Relaxed point defects in CdLi4Ge2Te2Se5 (P1)

Each is one defect in a periodic cell, named by the atoms that it adds and removes. Nearby atoms may have rearranged, and its site needn't be the most stable one. Unless it was free, the lattice is the bulk crystal's, which may come from another functional.

Li in place of one Se atom (Cd4Ge8Li17Se19Te8, charge +2, atomic moments summing to 0.6 μB), relaxed in r2SCAN+rVV10:
56
Lattice="-3.6736 -5.029 9.2052 2.2234 -10.914 0.0476 8.3484 6.0873 9.0849" pbc="T T T"
Li 1.052 -3.738 1.489
Se -0.236 -1.628 1.944
Ge 2.116 -7.527 2.477
Se 0.926 -5.625 3.127
Se 3.364 -0.24 3.159
Li 1.063 -0.842 3.934
Te 2.159 -9.247 4.526
Te 4.573 -3.79 4.521
Li 4.411 0.934 5.118
Li -0.519 -10.119 5.216
Li 1.884 -4.55 5.166
Se 5.681 -7.625 5.598
Se 1.085 -2.313 5.932
Se -1.423 -7.917 6.006
Ge 3.487 -7.98 6.408
Ge 5.936 -2.642 6.517
Ge -1.117 -2.661 6.554
Se 2.165 -6.144 7.079
Se 4.776 -0.675 7.051
Se -0.22 -11.691 7.182
Li 2.461 -1.33 7.724
Li 7.059 -7.066 7.788
Li -0.171 -6.816 7.871
Te 3.801 -9.693 8.321
Te 8.451 1.14 8.345
Te 6.014 -4.434 8.382
Te -1.229 -4.371 8.479
Cd 1.095 -10.003 8.651
Cd 3.352 -4.919 9.14
Cd 10.326 -4.728 9.058
Cd 5.874 0.537 9.21
Se 2.229 -2.585 9.896
Se 9.165 -2.488 9.859
Se -0.23 -8.233 10.024
Se 6.861 -8.13 10.023
Li 0.15 -3.626 10.636
Li 6.906 -3.232 10.7
Li 4.53 -8.676 10.785
Se 3.214 -6.588 11.221
Se 5.636 -1.125 11.26
Ge 0.987 -7.098 11.733
Ge 8.12 -6.959 11.663
Ge 3.389 -1.621 11.726
Se 6.831 -5.137 12.306
Se 4.304 -10.651 12.362
Li 1.85 -11.34 12.678
Li 7.09 -0.333 13.146
Li 4.606 -5.851 13.177
Te 6.051 2.244 13.612
Te 3.391 -3.356 13.692
Li 5.8 -9.583 14.14
Li 3.361 -10.365 14.839
Se 4.491 -7.546 15.009
Ge 4.687 -2.164 15.651
Se 3.392 -0.215 16.127
Li 5.759 -6.344 16.841

Li in place of one Se atom (Cd4Ge8Li17Se19Te8, charge -2, atomic moments summing to 0.6 μB), relaxed in r2SCAN+rVV10:
56
Lattice="-3.6736 -5.029 9.2052 2.2234 -10.914 0.0476 8.3484 6.0873 9.0849" pbc="T T T"
Li 1.041 -3.723 1.426
Se -0.131 -1.514 1.605
Ge 2.176 -7.367 2.643
Se 0.964 -5.466 3.271
Li 1.057 -0.777 3.649
Te 2.238 -9.17 4.603
Te 4.612 -3.776 4.569
Li -0.479 -10.061 5.235
Li 4.583 0.897 5.179
Li 1.975 -4.46 5.284
Se 0.936 -2.231 5.728
Se 5.831 -7.788 5.929
Se -1.451 -7.89 6.073
Ge 5.923 -2.591 6.545
Ge 3.594 -8.089 6.586
Ge -1.194 -2.716 6.581
Se 2.363 -6.136 7.145
Se 4.658 -0.69 7.133
Se -0.218 -11.67 7.185
Li 2.303 -1.413 7.677
Li 0.072 -6.862 7.84
Li 7.142 -6.755 7.83
Te 8.466 1.094 8.287
Te 3.61 -9.846 8.492
Te 6.04 -4.317 8.478
Te -0.968 -4.334 8.586
Cd 0.933 -10.397 9.208
Cd 5.879 0.614 9.202
Cd 3.381 -4.835 9.291
Se 6.879 -8.042 9.923
Se -0.226 -8.121 10.007
Se 2.2 -2.539 10.006
Se 9.432 -2.44 10.017
Li 7.142 -3.138 10.72
Li 4.668 -8.811 10.843
Li -0.093 -3.212 10.87
Se 3.247 -6.701 11.198
Se 5.723 -1.124 11.235
Se 0.8 -12.005 11.337
Ge 8.303 -6.976 11.65
Ge 0.991 -7.084 11.762
Ge 3.484 -1.625 11.812
Se 6.958 -5.069 12.251
Se -0.208 -5.2 12.415
Se 4.605 -10.619 12.646
Li 4.744 -5.847 13.05
Li 2.238 -11.208 13.22
Li 7.055 -0.211 13.176
Te 3.511 -3.459 13.65
Te 5.654 2.146 13.92
Li 5.425 -9.688 14.967
Se 4.439 -7.342 15.034
Ge 4.441 -1.948 15.747
Li 5.978 0.318 15.899
Li 5.826 -6.399 16.933
Cd 6.308 -9.764 17.723

Li in place of one Te atom (Cd4Ge8Li17Se20Te7, charge +1), relaxed in r2SCAN+rVV10:
56
Lattice="-3.6736 -5.029 9.2052 2.2234 -10.914 0.0476 8.3484 6.0873 9.0849" pbc="T T T"
Li 1.165 -3.78 1.46
Se -0.206 -1.732 2.007
Ge 2.193 -7.638 2.735
Se 1.027 -5.651 3.129
Li 1.151 -0.748 3.908
Te 4.616 -3.828 4.49
Te 2.184 -9.285 4.74
Li -0.455 -10.104 5.123
Li 4.407 0.953 5.063
Li 1.939 -4.526 5.17
Se -1.353 -7.893 5.897
Se 1.009 -2.284 5.883
Se 5.682 -7.866 5.975
Ge 5.958 -2.619 6.41
Ge -1.177 -2.714 6.555
Ge 3.525 -8.291 6.964
Se 2.378 -6.104 7.023
Se 4.769 -0.636 6.965
Se -0.249 -11.701 7.082
Li 0.092 -6.829 7.675
Li 7.062 -6.821 7.711
Li 2.535 -1.514 7.684
Te -1.088 -4.45 8.436
Te 6.132 -4.289 8.365
Cd 3.44 -4.867 9.061
Cd 5.905 0.595 9.072
Cd 10.517 -4.748 9.173
Cd 0.284 -10.668 9.407
Li 4.149 -8.9 9.859
Se -0.168 -8.15 9.861
Se 6.841 -8.1 9.929
Se 2.268 -2.59 9.918
Se 9.347 -2.514 9.975
Li -0.03 -3.316 10.662
Li 7.032 -3.209 10.703
Se 3.291 -6.759 11.04
Se 5.745 -1.068 11.137
Se 0.796 -12.233 11.383
Ge 8.132 -7.015 11.647
Ge 3.481 -1.441 11.607
Ge 1.024 -7.172 11.686
Se 4.397 -10.431 12.09
Li 5.333 -7.941 12.227
Se -0.174 -5.259 12.246
Se 6.783 -5.207 12.262
Li 4.352 -5.524 13.042
Li 7.127 -0.229 13.066
Li 2.253 -11.312 13.266
Te 5.866 2.195 13.63
Te 3.349 -3.086 13.655
Li 5.348 -9.672 14.394
Se 4.49 -7.306 14.843
Ge 4.788 -2.079 15.642
Se 3.501 -0.204 16.292
Li 5.786 -6.428 16.844
Te 4.856 -3.893 17.483

Li in place of one Te atom (Cd4Ge8Li17Se20Te7, charge +3), loosely relaxed in r2SCAN+rVV10:
56
Lattice="-3.6736 -5.029 9.2052 2.2234 -10.914 0.0476 8.3484 6.0873 9.0849" pbc="T T T"
Li 1.19 -3.712 1.465
Se -0.184 -1.658 2.076
Ge 2.129 -7.607 2.546
Se 0.993 -5.664 3.087
Li 1.241 -0.845 3.98
Te 4.7 -3.827 4.476
Te 2.038 -9.328 4.562
Li 1.988 -4.481 5.036
Li 4.339 0.787 4.97
Se 1.09 -2.342 5.929
Ge 3.321 -7.714 6.078
Se 5.526 -8.13 6.27
Ge 5.995 -2.561 6.386
Ge -1.111 -2.76 6.56
Se 4.8 -0.607 6.975
Se -0.098 -11.704 7.121
Se 2.174 -6.037 7.087
Li -0.154 -6.94 7.67
Li 2.613 -1.561 7.706
Li 7.05 -6.775 7.843
Te 6.096 -4.275 8.312
Te -1.044 -4.465 8.469
Cd 10.553 -4.799 9.144
Cd 5.966 0.545 9.124
Cd 3.495 -4.752 9.196
Cd 0.408 -10.756 9.463
Se -0.107 -8.257 9.842
Se 9.338 -2.534 9.84
Se 2.223 -2.53 9.95
Se 6.915 -8.136 9.969
Li 4.396 -8.888 10.081
Li -0.022 -3.326 10.68
Li 7.042 -3.247 10.677
Se 3.319 -6.743 11.012
Se 5.733 -1.138 11.146
Se 0.794 -12.285 11.501
Ge 1.057 -7.215 11.63
Ge 8.167 -7.017 11.687
Ge 3.475 -1.431 11.651
Se 4.435 -10.406 12.176
Se -0.209 -5.335 12.15
Se 6.764 -5.227 12.247
Li 5.406 -7.812 12.355
Li 7.086 -0.239 13.037
Li 4.307 -5.463 13.059
Li 2.379 -11.359 13.358
Te 3.216 -3.066 13.693
Te 5.905 2.186 13.655
Li 7.65 -4.093 14.304
Li 5.418 -9.61 14.44
Se 4.526 -7.246 14.854
Se 6.884 -1.825 14.917
Ge 4.704 -2.095 15.665
Se 3.451 -0.2 16.308
Li 5.869 -6.332 16.787
Te 4.874 -3.866 17.52

Li in place of one Te atom (Cd4Ge8Li17Se20Te7, charge -1), loosely relaxed in r2SCAN+rVV10:
56
Lattice="-3.6736 -5.029 9.2052 2.2234 -10.914 0.0476 8.3484 6.0873 9.0849" pbc="T T T"
Li 1.26 -3.73 1.634
Se -0.071 -1.575 2.097
Ge 2.067 -7.86 2.853
Se 0.936 -5.706 3.086
Li 1.382 -0.848 4.013
Te 4.804 -3.668 4.52
Li 0.759 -9.619 4.919
Li 1.997 -4.663 5.09
Li 4.555 0.987 5.151
Se 5.594 -7.917 5.911
Se 1.187 -2.387 5.933
Se -1.296 -7.952 5.963
Ge 3.24 -8.453 6.292
Ge -1.056 -2.606 6.546
Ge 6.094 -2.455 6.481
Se 2.284 -6.243 6.978
Se 0.115 -11.433 7.051
Se 4.79 -0.582 7.095
Li 7.004 -6.832 7.634
Li 0.033 -6.802 7.818
Li 2.445 -1.291 7.838
Te 6.111 -4.291 8.3
Te -1.092 -4.346 8.449
Te 8.57 1.223 8.408
Te 3.705 -9.807 8.584
Cd 3.405 -4.93 8.929
Cd 10.474 -4.664 9.158
Cd 5.893 0.685 9.193
Cd 1.177 -10.46 9.467
Se 9.297 -2.45 9.798
Se -0.129 -8.113 10.003
Se 6.971 -7.901 10.025
Se 2.33 -2.657 9.967
Li 7.049 -3.123 10.56
Li -0.042 -3.153 10.702
Li 4.662 -8.715 10.807
Se 3.327 -6.568 11.086
Se 5.75 -1.039 11.224
Se 0.672 -12.186 11.355
Ge 1.093 -7.011 11.701
Ge 8.248 -6.865 11.747
Ge 3.495 -1.535 11.699
Se -0.105 -5.102 12.319
Se 7.175 -4.878 12.428
Se 4.455 -10.623 12.454
Li 4.749 -5.723 12.887
Li 2.141 -11.416 13.196
Li 7.126 -0.176 13.167
Te 3.537 -3.289 13.701
Te 5.93 2.33 13.685
Li 5.495 -9.42 14.397
Li 6.416 -4.447 14.872
Se 4.664 -7.097 15.017
Ge 4.785 -2.073 15.701
Se 3.515 -0.172 16.248
Li 6.157 -6.281 16.982

Li in place of one Te atom (Cd4Ge8Li17Se20Te7, charge -3), loosely relaxed in r2SCAN+rVV10:
56
Lattice="-3.6736 -5.029 9.2052 2.2234 -10.914 0.0476 8.3484 6.0873 9.0849" pbc="T T T"
Li 1.214 -3.37 1.794
Se 0.397 -1.038 2.3
Li 1.021 -10.161 2.768
Ge 2.109 -7.651 2.899
Se 0.898 -5.547 3.102
Li 1.616 -0.411 4.305
Te 4.675 -3.739 4.525
Li 1.889 -4.541 5.168
Li 4.744 0.968 5.413
Se 5.599 -7.946 5.76
Se 1.071 -2.279 5.913
Se -1.299 -7.847 6.107
Ge 3.213 -8.404 6.164
Ge -1.167 -2.63 6.544
Ge 5.966 -2.599 6.523
Se 2.32 -6.191 6.988
Se -0.186 -11.603 7.187
Se 4.69 -0.735 7.214
Li 6.937 -6.974 7.597
Li 0.074 -6.714 7.879
Li 2.319 -1.394 7.904
Te 6.066 -4.423 8.332
Te 3.539 -9.873 8.443
Te -0.962 -4.267 8.527
Te 8.495 1.308 8.646
Cd 3.398 -5.022 9.072
Cd 5.742 0.706 9.243
Cd -1.368 -15.745 9.272
Cd 1.001 -10.381 9.31
Se 6.603 -8.071 9.79
Se 9.27 -2.468 9.856
Se -0.143 -8.012 10.049
Se 2.335 -2.712 10.084
Li 6.942 -3.158 10.531
Li 4.522 -8.932 10.705
Li -0.074 -3.121 10.845
Se 3.389 -6.713 11.165
Se 0.678 -12.047 11.299
Se 5.752 -1.071 11.293
Ge 8.424 -7.149 11.45
Ge 1.131 -7.007 11.771
Ge 3.517 -1.602 11.822
Se 7.113 -5.072 12.175
Se 4.504 -10.658 12.545
Se 0.212 -5.013 12.525
Li 4.842 -5.808 12.984
Li 2.148 -11.347 13.156
Li 7.088 -0.114 13.261
Te 3.629 -3.33 13.846
Te 5.79 2.242 13.836
Li 7.296 -4.134 14.434
Li 5.495 -9.508 14.573
Se 4.506 -7.218 15.075
Ge 4.823 -2.084 15.856
Se 3.477 -0.226 16.423
Li 5.825 -6.193 16.987

Li in place of one Te atom (Cd4Ge8Li17Se20Te7, charge +2, atomic moments summing to 0.6 μB), relaxed in r2SCAN+rVV10:
56
Lattice="-3.6736 -5.029 9.2052 2.2234 -10.914 0.0476 8.3484 6.0873 9.0849" pbc="T T T"
Li 1.178 -3.75 1.454
Se -0.2 -1.711 2.035
Ge 2.17 -7.603 2.64
Se 1.003 -5.646 3.106
Li 1.179 -0.803 3.933
Te 4.641 -3.818 4.487
Te 2.124 -9.294 4.637
Li 4.367 0.849 5.029
Li 1.958 -4.491 5.088
Li -0.541 -10.127 5.152
Se 1.024 -2.309 5.899
Se 5.688 -7.916 5.999
Ge 5.976 -2.604 6.409
Ge 3.432 -8.046 6.577
Ge -1.168 -2.74 6.553
Se 4.78 -0.638 6.981
Se -0.216 -11.712 7.077
Se 2.294 -6.033 7.064
Li -0.01 -6.858 7.663
Li 2.598 -1.636 7.683
Li 7.068 -6.803 7.772
Te 6.121 -4.291 8.355
Te -1.075 -4.457 8.452
Cd 5.934 0.57 9.1
Cd 3.483 -4.828 9.152
Cd 10.529 -4.764 9.175
Cd 0.312 -10.696 9.392
Se -0.139 -8.186 9.844
Se 6.87 -8.118 9.943
Se 2.248 -2.579 9.948
Se 9.331 -2.52 9.925
Li 4.304 -8.88 10.013
Li -0.038 -3.32 10.671
Li 7.032 -3.222 10.707
Se 3.307 -6.749 11.058
Se 5.739 -1.097 11.148
Se 0.795 -12.238 11.396
Ge 3.479 -1.439 11.631
Ge 1.032 -7.186 11.66
Ge 8.145 -7.02 11.668
Se 4.422 -10.416 12.135
Se -0.202 -5.291 12.206
Li 5.376 -7.904 12.309
Se 6.775 -5.217 12.256
Li 4.351 -5.492 13.082
Li 7.111 -0.238 13.062
Li 2.276 -11.283 13.246
Te 5.871 2.18 13.636
Te 3.287 -3.073 13.681
Li 5.363 -9.66 14.427
Se 4.507 -7.293 14.858
Se 6.952 -1.819 14.961
Ge 4.754 -2.088 15.66
Se 3.489 -0.203 16.311
Li 5.807 -6.398 16.826
Te 4.864 -3.888 17.501

Li in place of one Te atom (Cd4Ge8Li17Se20Te7, charge -2, atomic moments summing to 0.7 μB), loosely relaxed in r2SCAN+rVV10:
56
Lattice="-3.6736 -5.029 9.2052 2.2234 -10.914 0.0476 8.3484 6.0873 9.0849" pbc="T T T"
Li 1.254 -3.58 1.704
Se 0.023 -1.369 2.173
Li 0.993 -10.143 2.718
Ge 2.166 -7.718 2.893
Se 0.941 -5.632 3.099
Li 1.374 -0.71 4.184
Te 4.681 -3.731 4.532
Li 1.917 -4.598 5.161
Li 4.62 0.982 5.274
Se 5.654 -7.88 5.86
Se 1.107 -2.351 6.008
Se -1.32 -7.822 6.068
Ge 3.286 -8.422 6.192
Ge 5.983 -2.568 6.505
Ge -1.117 -2.679 6.671
Se 2.299 -6.235 6.981
Se 4.724 -0.672 7.144
Se -0.091 -11.631 7.288
Li 6.992 -6.873 7.643
Li 0.067 -6.762 7.878
Li 2.381 -1.319 7.919
Te 6.04 -4.373 8.342
Te 3.668 -9.788 8.523
Te 8.522 1.261 8.531
Te -0.968 -4.352 8.63
Cd 3.353 -4.999 9.024
Cd -1.428 -15.798 9.193
Cd 5.821 0.683 9.188
Cd 1.15 -10.399 9.395
Se 9.309 -2.499 9.827
Se 6.814 -7.994 9.878
Se -0.129 -8.071 10.036
Se 2.316 -2.678 10.048
Li 6.945 -3.076 10.488
Li 4.599 -8.733 10.776
Li -0.026 -3.116 10.882
Se 3.323 -6.578 11.215
Se 5.744 -1.023 11.263
Se 0.728 -12.071 11.359
Ge 8.211 -7.002 11.697
Ge 1.071 -7.012 11.774
Ge 3.498 -1.539 11.76
Se 7.036 -4.912 12.278
Se 4.491 -10.592 12.474
Se -0.062 -5.091 12.468
Li 4.743 -5.68 13.07
Li 2.189 -11.336 13.209
Li 7.122 -0.144 13.211
Te 3.543 -3.267 13.774
Te 5.873 2.223 13.895
Li 5.495 -9.491 14.487
Li 7.489 -4.099 14.556
Se 4.528 -7.226 15.045
Ge 4.801 -2.093 15.777
Se 3.481 -0.213 16.325
Li 5.881 -6.233 16.942

Li in place of one Ge atom (Cd4Ge7Li17Se20Te8, charge -3), loosely relaxed in r2SCAN+rVV10:
56
Lattice="-3.6736 -5.029 9.2052 2.2234 -10.914 0.0476 8.3484 6.0873 9.0849" pbc="T T T"
Li 1.193 -3.722 1.597
Se -0.212 -1.65 2.013
Ge 2.265 -7.568 2.574
Se 1.152 -5.625 3.229
Li 1.166 -0.793 3.914
Te 2.194 -9.288 4.581
Te 4.599 -3.681 4.665
Li 4.691 0.927 5.202
Li -0.459 -10.057 5.25
Li 2.019 -4.601 5.317
Se 1.003 -2.365 5.827
Se 5.754 -7.814 5.893
Se -1.345 -7.854 6
Ge -1.203 -2.689 6.53
Ge 3.555 -8.176 6.591
Ge 5.993 -2.573 6.623
Se -0.141 -11.633 7.216
Se 2.309 -6.237 7.159
Se 4.784 -0.632 7.178
Li 7.098 -6.775 7.737
Li 2.401 -1.419 7.729
Li -0.021 -6.88 7.858
Te -1.154 -4.436 8.439
Te 8.568 1.26 8.426
Te 6.035 -4.351 8.492
Te 3.69 -9.813 8.576
Cd 10.429 -4.815 9.032
Cd 3.291 -4.748 9.204
Cd 6.02 0.504 9.349
Cd 1.081 -10.433 9.352
Se 2.136 -2.608 9.807
Se 6.95 -8.035 9.935
Se 9.357 -2.523 9.921
Se -0.143 -8.131 10.081
Li 0.012 -3.329 10.654
Li 6.996 -3.053 10.742
Li 4.617 -8.521 10.84
Se 0.858 -12.189 11.328
Se 3.263 -6.484 11.302
Se 5.794 -1.03 11.326
Li 3.393 -1.375 11.536
Ge 8.102 -6.962 11.692
Ge 1.047 -7.024 11.832
Se 4.13 -10.449 12.123
Se 6.865 -5.093 12.336
Se -0.21 -5.147 12.417
Li 7.226 -0.258 13.072
Li 2.152 -11.141 13.247
Li 4.577 -5.682 13.32
Te 3.489 -3.233 13.641
Te 5.862 2.207 13.634
Li 5.245 -9.615 14.107
Se 4.552 -7.378 15.159
Ge 4.73 -2.182 15.58
Se 3.487 -0.196 16.115
Li 5.854 -6.225 16.967

Li in place of one Ge atom (Cd4Ge7Li17Se20Te8, charge -2, atomic moments summing to 0.6 μB), relaxed in r2SCAN+rVV10:
56
Lattice="-3.6736 -5.029 9.2052 2.2234 -10.914 0.0476 8.3484 6.0873 9.0849" pbc="T T T"
Li 1.189 -3.702 1.615
Se -0.205 -1.632 2.042
Ge 2.22 -7.543 2.575
Se 1.103 -5.613 3.23
Li 1.164 -0.764 3.949
Te 2.196 -9.231 4.607
Te 4.674 -3.725 4.608
Li -0.462 -10.069 5.243
Li 4.661 0.922 5.23
Li 2.055 -4.6 5.277
Se 1.029 -2.384 5.821
Se 5.768 -7.798 5.93
Se -1.345 -7.864 5.993
Ge -1.179 -2.702 6.526
Ge 3.544 -8.065 6.583
Ge 6.011 -2.594 6.603
Se -0.154 -11.665 7.181
Se 2.324 -6.133 7.206
Se 4.794 -0.662 7.165
Li 2.418 -1.417 7.695
Li 0.001 -6.879 7.834
Li 7.107 -6.734 7.774
Te 3.639 -9.832 8.433
Te -1.111 -4.441 8.44
Te 8.601 1.236 8.448
Te 6.013 -4.317 8.519
Cd 10.47 -4.805 9.068
Cd 1.033 -10.424 9.291
Cd 3.297 -4.601 9.317
Cd 6.044 0.497 9.319
Se 6.979 -8.051 9.93
Se 9.352 -2.522 9.919
Se 2.004 -2.435 9.882
Se -0.153 -8.123 10.059
Li 4.608 -8.575 10.675
Li -0.079 -3.331 10.72
Li 7.026 -3.048 10.774
Se 0.8 -12.179 11.28
Se 3.279 -6.498 11.259
Se 5.768 -1.037 11.301
Ge 8.107 -6.961 11.696
Li 3.456 -1.445 11.695
Ge 1.054 -7.03 11.798
Se 4.067 -10.446 12.119
Se 6.858 -5.096 12.323
Se -0.194 -5.167 12.441
Li 7.194 -0.285 13.067
Li 2.092 -11.271 13.215
Li 4.582 -5.706 13.304
Te 5.884 2.197 13.627
Te 3.471 -3.268 13.718
Li 5.358 -9.692 14.118
Se 4.568 -7.437 15.117
Ge 4.749 -2.192 15.627
Se 3.518 -0.197 16.151
Li 5.85 -6.262 16.933

Cd in place of one Se atom (Cd5Ge8Li16Se19Te8, charge +2), loosely relaxed in r2SCAN+rVV10:
56
Lattice="-3.6736 -5.029 9.2052 2.2234 -10.914 0.0476 8.3484 6.0873 9.0849" pbc="T T T"
Cd 2.293 -10.425 0.57
Li 1.197 -3.725 1.469
Se -0.294 -1.671 1.971
Ge 2.271 -7.371 2.705
Se 3.401 -0.263 3.205
Se 1.157 -5.437 3.3
Li 1.07 -0.845 3.988
Te 2.182 -9.174 4.619
Te 4.654 -3.912 4.649
Li 4.489 0.831 5.153
Li -0.483 -10.103 5.277
Li 2.019 -4.613 5.462
Se -1.36 -7.854 5.891
Se 5.788 -7.86 5.933
Se 1.001 -2.389 5.943
Ge 3.564 -8.133 6.611
Ge 6.045 -2.843 6.601
Ge -1.186 -2.67 6.66
Se 4.937 -0.814 7.037
Se -0.226 -11.672 7.217
Se 2.367 -6.226 7.342
Li 2.605 -1.549 7.681
Li 0.002 -6.992 7.796
Li 6.807 -6.985 7.987
Te 3.645 -10.046 8.334
Te -1.184 -4.536 8.451
Te 6.182 -4.451 8.611
Cd 5.908 0.573 9.143
Cd 1.027 -10.473 9.269
Cd 3.512 -4.979 9.436
Se -0.101 -8.195 10.044
Se 2.265 -2.636 9.96
Se 9.227 -2.237 10.092
Se 6.749 -8.212 10.168
Li 4.208 -8.828 10.559
Li -0.03 -3.431 10.74
Li 7.028 -3.239 10.912
Se 5.747 -1.107 11.193
Se 0.853 -12.225 11.259
Se 3.3 -6.683 11.526
Ge 8.074 -7.006 11.738
Ge 3.509 -1.604 11.692
Ge 0.989 -7.173 11.881
Se 6.733 -5.241 12.45
Se 4.532 -10.588 12.522
Li 5.48 -8.064 12.745
Li 7.273 -0.264 13.038
Li 2.193 -11.349 13.186
Li 4.486 -5.674 13.592
Te 6.004 2.164 13.704
Te 3.436 -3.175 13.754
Cd 5.786 -10.227 14.947
Se 4.707 -7.685 15.259
Ge 4.703 -1.682 15.571
Li 5.785 -6.137 17.008
Te 4.714 -3.551 17.442

Cd in place of one Se atom (Cd5Ge8Li16Se19Te8, charge +4), relaxed in r2SCAN+rVV10:
56
Lattice="-3.6736 -5.029 9.2052 2.2234 -10.914 0.0476 8.3484 6.0873 9.0849" pbc="T T T"
Se 2.171 -8.567 0.615
Li 1.083 -3.843 1.565
Se -0.206 -1.74 2.21
Ge 2.87 -7.375 2.706
Se 0.932 -6.038 2.784
Se 3.287 -0.223 3.131
Li 1.175 -0.937 4.233
Te 2.305 -9.258 4.496
Te 4.421 -3.713 4.53
Li 1.597 -4.753 4.918
Li -0.425 -9.815 4.954
Li 4.409 0.935 5.071
Li 6.925 -5.262 5.716
Se 5.685 -7.659 5.761
Se -1.47 -7.797 6.066
Se 0.979 -2.609 6.122
Ge 3.451 -8.055 6.497
Ge 5.903 -2.605 6.52
Ge -1.302 -2.462 6.485
Se -0.238 -11.386 6.926
Se 2.196 -6.114 6.998
Se 4.729 -0.645 7.017
Li 2.421 -1.312 7.675
Li 7.002 -6.992 7.904
Li -0.078 -6.861 7.895
Te 3.749 -9.744 8.415
Te 6.033 -4.356 8.419
Te 8.421 1.132 8.381
Cd 1.043 -9.991 8.731
Te -1.662 -3.85 8.754
Cd 8.05 5.507 9.036
Cd 3.361 -4.935 9.106
Cd 5.809 0.552 9.172
Se 2.231 -2.607 9.82
Se -0.292 -8.175 10.019
Se 6.829 -8.133 10.073
Li 6.979 -3.087 10.646
Li 4.477 -8.67 10.826
Li 0.205 -3.463 10.827
Se 3.178 -6.576 11.196
Se 5.584 -1.057 11.275
Ge 0.956 -7.055 11.712
Ge 8.068 -6.97 11.714
Ge 3.358 -1.69 11.676
Se 6.846 -5.065 12.214
Se 4.196 -10.733 12.324
Cd 1.583 -11.361 12.633
Li 4.658 -5.879 13.114
Li 7.098 -0.326 13.134
Te 3.388 -3.43 13.63
Te 5.942 2.232 13.662
Li 5.7 -9.628 14.128
Se 4.45 -7.569 14.977
Ge 4.661 -2.269 15.602
Se 3.326 -0.322 16.053
Li 5.825 -6.244 16.678

Cd in place of one Se atom (Cd5Ge8Li16Se19Te8, charge -2), loosely relaxed in r2SCAN+rVV10:
56
Lattice="-3.6736 -5.029 9.2052 2.2234 -10.914 0.0476 8.3484 6.0873 9.0849" pbc="T T T"
Li 1.219 -3.71 1.465
Se -0.151 -1.627 1.944
Ge 2.154 -7.655 2.356
Se 1.113 -5.623 3.061
Li 1.139 -0.738 3.914
Te 2.285 -9.173 4.458
Te 4.45 -3.664 4.615
Li 4.032 -6.634 4.707
Li 4.651 0.945 5.088
Li -0.249 -9.981 5.173
Li 1.719 -4.705 5.324
Se -1.294 -7.785 5.883
Se 1.084 -2.345 5.857
Se 5.763 -7.904 5.974
Ge 5.973 -2.59 6.516
Ge -1.131 -2.61 6.556
Ge 3.595 -8.633 6.837
Se 2.467 -6.354 7.064
Se 4.74 -0.649 7.062
Se -0.038 -11.527 7.188
Li 7.122 -6.831 7.704
Li 0.084 -6.798 7.752
Li 2.437 -1.472 7.843
Te 6.116 -4.367 8.385
Te -1.085 -4.371 8.453
Cd 3.458 -5.038 9.105
Cd 5.956 0.618 9.114
Te 3.909 -10.109 9.204
Cd 1.166 -10.439 9.368
Se 9.265 -2.445 9.545
Se -0.113 -8.128 9.929
Se 2.326 -2.842 9.904
Se 6.927 -8.009 9.994
Li 7.088 -3.141 10.609
Li 0.015 -3.229 10.697
Se 5.821 -1.065 11.088
Li 4.764 -8.577 11.159
Se 3.264 -6.606 11.299
Se 0.856 -12.113 11.383
Ge 3.373 -1.261 11.529
Ge 0.991 -7.046 11.736
Ge 8.184 -6.899 11.67
Se -0.227 -5.155 12.319
Se 6.953 -5.027 12.314
Cd 3.318 -10.452 12.76
Li 7.179 -0.195 12.951
Li 4.646 -5.631 13.134
Te 3.534 -3.199 13.556
Te 5.913 2.289 13.63
Li 5.477 -9.458 14.338
Se 4.501 -7.286 14.975
Ge 4.809 -2.094 15.514
Se 3.511 -0.184 16.11
Li 5.916 -6.134 16.692
Te 4.882 -3.754 17.485
Cd 6.796 -9.759 18.215

Cd in place of one Se atom (Cd5Ge8Li16Se19Te8, charge +1, atomic moments summing to 0.6 μB), relaxed in r2SCAN+rVV10:
56
Lattice="-3.6736 -5.029 9.2052 2.2234 -10.914 0.0476 8.3484 6.0873 9.0849" pbc="T T T"
Cd 2.464 -10.309 0.488
Li 1.186 -3.716 1.464
Se -0.164 -1.579 1.72
Ge 2.229 -7.365 2.714
Se 1.101 -5.442 3.319
Li 1.06 -0.839 3.802
Te 2.138 -9.193 4.604
Te 4.656 -3.907 4.643
Li -0.585 -10.149 5.245
Li 4.494 0.82 5.21
Li 2.026 -4.589 5.446
Se 0.985 -2.347 5.802
Se 5.747 -7.86 5.907
Se -1.399 -7.916 5.994
Ge 3.526 -8.141 6.592
Ge 6.02 -2.814 6.606
Ge -1.172 -2.717 6.595
Se 4.859 -0.825 7.092
Se -0.223 -11.718 7.181
Se 2.349 -6.219 7.332
Li 2.513 -1.574 7.658
Li -0.018 -6.966 7.821
Li 6.782 -6.987 7.963
Te 3.607 -10.05 8.328
Te 8.366 1.346 8.293
Te -0.966 -4.445 8.495
Te 6.168 -4.442 8.597
Cd 0.98 -10.494 9.231
Cd 5.843 0.571 9.201
Cd 3.508 -4.966 9.438
Se -0.104 -8.202 10.047
Se 2.282 -2.612 10.008
Se 6.728 -8.207 10.11
Se 9.243 -2.242 10.066
Li 4.276 -8.85 10.549
Li 0.011 -3.367 10.829
Li 7.044 -3.259 10.923
Se 0.82 -12.191 11.279
Se 5.768 -1.126 11.254
Se 3.315 -6.702 11.496
Ge 8.204 -7.029 11.705
Ge 3.527 -1.597 11.759
Ge 1.007 -7.175 11.87
Se -0.216 -5.28 12.435
Se 6.718 -5.266 12.385
Se 4.57 -10.567 12.574
Li 5.593 -7.986 12.719
Li 2.216 -11.324 13.177
Li 7.24 -0.295 13.167
Li 4.501 -5.633 13.545
Te 3.407 -3.177 13.813
Te 5.892 2.027 13.833
Cd 5.806 -10.221 15.05
Se 4.661 -7.648 15.234
Ge 4.66 -1.727 15.709
Li 5.793 -6.171 16.977
